Relaxed structures: monolayer GaS on MoSi2(110)

The learned potential PET-MAD placed the sheet on the contact. DFT then relaxed the sheet and the contact's outer planes.

The sheet on a slab of the contact (Ga24Mo28S24Si56), relaxed in r2SCAN+rVV10:
132
Lattice="0 12.3874 0 -10.7278 -6.1937 0 0 0 28.1779" pbc="T T F"
Si -8.925 -3.092 6.979
Si -6.4 -2.217 6.979
Mo -3.831 -1.327 7.046
Mo -8.429 -0.442 7.046
Si -1.262 -0.437 6.979
Si -5.86 0.448 6.979
Si -10.458 1.332 6.979
Si -3.335 1.322 6.979
Si -7.933 2.207 6.979
Mo -0.766 2.212 7.046
Mo -5.364 3.097 7.046
Mo -9.961 3.982 7.046
Si -2.795 3.987 6.979
Si -7.393 4.872 6.979
Si -0.27 4.861 6.979
Si -4.868 5.746 6.979
Si -9.465 6.631 6.979
Mo -2.299 6.636 7.046
Mo -6.896 7.521 7.046
Si -4.328 8.411 6.979
Si -1.803 9.286 6.979
Si -10.232 -3.544 9.163
Mo -7.663 -2.654 9.205
Si -5.094 -1.765 9.163
Si -9.691 -0.88 9.163
Si -2.569 -0.89 9.163
Si -7.167 -0.005 9.163
Mo 0 0 9.205
Mo -4.598 0.885 9.205
Mo -9.195 1.77 9.205
Si -2.029 1.775 9.163
Si -6.626 2.66 9.163
Si -4.101 3.534 9.163
Si -8.699 4.419 9.163
Mo -1.532 4.424 9.205
Mo -6.13 5.309 9.205
Si -3.561 6.199 9.163
Si -8.159 7.084 9.163
Si -1.036 7.073 9.163
Si -5.634 7.958 9.163
Mo -3.065 8.848 9.205
Si -0.496 9.738 9.163
Si -8.925 -3.092 11.443
Si -6.4 -2.217 11.443
Mo -3.831 -1.327 11.401
Mo -8.429 -0.442 11.401
Si -1.262 -0.437 11.443
Si -5.86 0.448 11.443
Si -10.458 1.332 11.443
Si -3.335 1.322 11.443
Si -7.933 2.207 11.443
Mo -0.766 2.212 11.401
Mo -5.364 3.097 11.401
Mo -9.961 3.982 11.401
Si -2.795 3.987 11.443
Si -7.393 4.872 11.443
Si -0.27 4.861 11.443
Si -4.868 5.746 11.443
Si -9.465 6.631 11.443
Mo -2.299 6.636 11.401
Mo -6.896 7.521 11.401
Si -4.328 8.411 11.443
Si -1.803 9.286 11.443
Mo -10.693 -6.157 13.63
Si -10.247 -3.545 13.575
Mo -7.719 -2.644 13.63
Si -5.047 -1.733 13.626
Si -2.573 -0.943 13.605
Si -9.698 -0.848 13.579
Si -7.226 0.004 13.633
Mo -4.55 0.875 13.579
Mo -9.224 1.744 13.571
Si -1.998 1.737 13.576
Si -6.561 2.667 13.647
Si -4.138 3.516 13.618
Si -8.713 4.365 13.626
Mo -1.523 4.373 13.637
Mo -6.134 5.342 13.583
Si -3.546 6.204 13.615
Si -8.129 7.105 13.587
Si -1.101 7.055 13.627
Si -5.667 8.016 13.606
Mo -3.072 8.859 13.554
Si -0.445 9.767 13.637
S -10.326 -5.7 16.248
S -8.313 -2.533 16.253
S -1.336 3.832 16.253
S -3.232 0.614 16.457
S -10.176 0.741 16.467
S -6.567 6.646 16.488
S -4.859 -2.531 16.594
S -6.653 0.616 16.61
S -8.402 3.704 16.64
S -3.096 6.833 16.62
S -1.333 9.875 16.567
S -4.858 3.701 16.671
Ga -8.45 -4.632 17.327
Ga -10.173 -1.443 17.326
Ga -1.332 1.686 17.327
Ga -6.663 -1.48 17.604
Ga -3.102 -1.438 17.63
Ga -10.251 4.732 17.59
Ga -3.041 4.752 17.648
Ga -8.423 1.646 17.707
Ga -4.887 1.644 17.73
Ga -4.894 7.799 17.696
Ga -1.275 7.837 17.66
Ga -6.632 4.709 17.773
Ga -8.465 -4.589 19.83
Ga -10.209 -1.473 19.827
Ga -1.301 1.669 19.828
Ga -6.662 -1.462 20.037
Ga -10.245 4.726 20.026
Ga -3.078 -1.445 20.063
Ga -8.446 1.638 20.125
Ga -4.879 1.636 20.145
Ga -3.074 4.74 20.076
Ga -4.899 7.83 20.117
Ga -1.302 7.816 20.085
Ga -6.654 4.722 20.178
S -10.26 -5.544 20.956
S -8.485 -2.545 20.959
S -1.225 3.685 20.982
S -4.875 -2.467 21.14
S -10.241 0.515 21.071
S -3.002 0.642 21.074
S -6.748 6.842 21.115
S -1.293 9.896 21.13
S -6.669 0.574 21.186
S -8.489 3.707 21.188
S -4.838 3.704 21.215
S -3.094 6.797 21.169

The sheet on a slab of the contact (Ga24Mo35S24Si70), relaxed in r2SCAN+rVV10:
153
Lattice="0 12.3874 0 -10.7278 -6.1937 0 0 0 30.4223" pbc="T T F"
Si -10.232 -3.544 6.988
Si -5.094 -1.765 6.988
Si -9.691 -0.88 6.988
Si -2.569 -0.89 6.988
Si -7.167 -0.005 6.988
Si -2.029 1.775 6.988
Si -6.626 2.66 6.988
Si -4.101 3.534 6.988
Si -8.699 4.419 6.988
Si -3.561 6.199 6.988
Si -8.159 7.084 6.988
Si -1.036 7.073 6.988
Si -5.634 7.958 6.988
Si -0.496 9.738 6.988
Mo -7.663 -2.654 7.07
Mo 0 0 7.07
Mo -4.598 0.885 7.07
Mo -9.195 1.77 7.07
Mo -1.532 4.424 7.07
Mo -6.13 5.309 7.07
Mo -3.065 8.848 7.07
Si -8.925 -3.092 9.181
Si -6.4 -2.217 9.181
Mo -3.831 -1.327 9.213
Mo -8.429 -0.442 9.213
Si -1.262 -0.437 9.181
Si -5.86 0.448 9.181
Si -10.458 1.332 9.181
Si -3.335 1.322 9.181
Si -7.933 2.207 9.181
Mo -0.766 2.212 9.213
Mo -5.364 3.097 9.213
Mo -9.961 3.982 9.213
Si -2.795 3.987 9.181
Si -7.393 4.872 9.181
Si -0.27 4.861 9.181
Si -4.868 5.746 9.181
Si -9.465 6.631 9.181
Mo -2.299 6.636 9.213
Mo -6.896 7.521 9.213
Si -4.328 8.411 9.181
Si -1.803 9.286 9.181
Si -10.232 -3.544 11.428
Mo -7.663 -2.654 11.436
Si -5.094 -1.765 11.428
Si -9.691 -0.88 11.428
Si -2.569 -0.89 11.428
Si -7.167 -0.005 11.428
Mo 0 0 11.436
Mo -4.598 0.885 11.436
Mo -9.195 1.77 11.436
Si -2.029 1.775 11.428
Si -6.626 2.66 11.428
Si -4.101 3.534 11.428
Si -8.699 4.419 11.428
Mo -1.532 4.424 11.436
Mo -6.13 5.309 11.436
Si -3.561 6.199 11.428
Si -8.159 7.084 11.428
Si -1.036 7.073 11.428
Si -5.634 7.958 11.428
Mo -3.065 8.848 11.436
Si -0.496 9.738 11.428
Mo -3.831 -1.327 13.646
Mo -8.429 -0.442 13.646
Mo -0.766 2.212 13.646
Mo -5.364 3.097 13.646
Mo -9.961 3.982 13.646
Mo -2.299 6.636 13.646
Mo -6.896 7.521 13.646
Si -8.925 -3.092 13.685
Si -6.4 -2.217 13.685
Si -1.262 -0.437 13.685
Si -5.86 0.448 13.685
Si -10.458 1.332 13.685
Si -3.335 1.322 13.685
Si -7.933 2.207 13.685
Si -2.795 3.987 13.685
Si -7.393 4.872 13.685
Si -0.27 4.861 13.685
Si -4.868 5.746 13.685
Si -9.465 6.631 13.685
Si -4.328 8.411 13.685
Si -1.803 9.286 13.685
Mo -7.668 -2.62 15.822
Si -9.659 -0.861 15.833
Si -7.201 0.053 15.85
Mo -4.604 0.895 15.793
Si -4.108 3.481 15.849
Mo -6.082 5.299 15.818
Si -3.531 6.16 15.822
Si -1.053 7.073 15.82
Si -0.502 9.771 15.824
Mo -0.029 12.361 15.809
Si -10.248 -3.6 15.872
Si -5.075 -1.761 15.864
Si -2.634 -0.909 15.872
Mo -9.252 1.781 15.869
Si -1.977 1.804 15.883
Si -6.577 2.692 15.873
Si -8.759 4.428 15.879
Mo -1.497 4.459 15.869
Si -8.093 7.092 15.893
Si -5.675 7.944 15.868
Mo -3.055 8.798 15.874
S -9.838 1.88 18.485
S -1.13 4.908 18.481
S -2.863 8.25 18.487
S -8.09 -1.334 18.714
S -4.76 5.029 18.692
S -0.973 11.353 18.7
S -6.384 1.881 18.828
S -2.86 1.901 18.8
S -8.18 5.029 18.846
S -9.928 -4.268 18.875
S -4.621 -1.144 18.855
S -6.382 8.111 18.911
Ga -9.974 -0.221 19.554
Ga -2.86 6.103 19.561
Ga -0.97 9.167 19.557
Ga -8.189 2.932 19.839
Ga -1.05 2.953 19.825
Ga -6.421 -0.178 19.929
Ga -2.801 -0.136 19.895
Ga -4.628 2.975 19.864
Ga -9.949 6.061 19.943
Ga -4.565 9.165 19.887
Ga -8.156 -3.265 20.007
Ga -6.414 6.055 19.969
Ga -9.989 -0.175 22.059
Ga -2.825 6.086 22.062
Ga -1.008 9.136 22.06
Ga -2.828 -0.156 22.32
Ga -6.424 -0.142 22.35
Ga -1.043 2.947 22.26
Ga -8.187 2.953 22.272
Ga -4.602 2.968 22.297
Ga -4.599 9.155 22.314
Ga -8.178 -3.25 22.413
Ga -6.405 6.05 22.383
Ga -9.97 6.053 22.361
S -10.01 1.868 23.189
S -1.055 5.065 23.188
S -2.75 8.101 23.219
S -8.273 -1.129 23.348
S -4.525 5.056 23.308
S -1.039 11.123 23.304
S -10.014 -4.265 23.422
S -4.62 -1.175 23.405
S -6.4 1.948 23.374
S -2.817 1.923 23.366
S -8.195 4.987 23.423
S -6.364 8.118 23.451
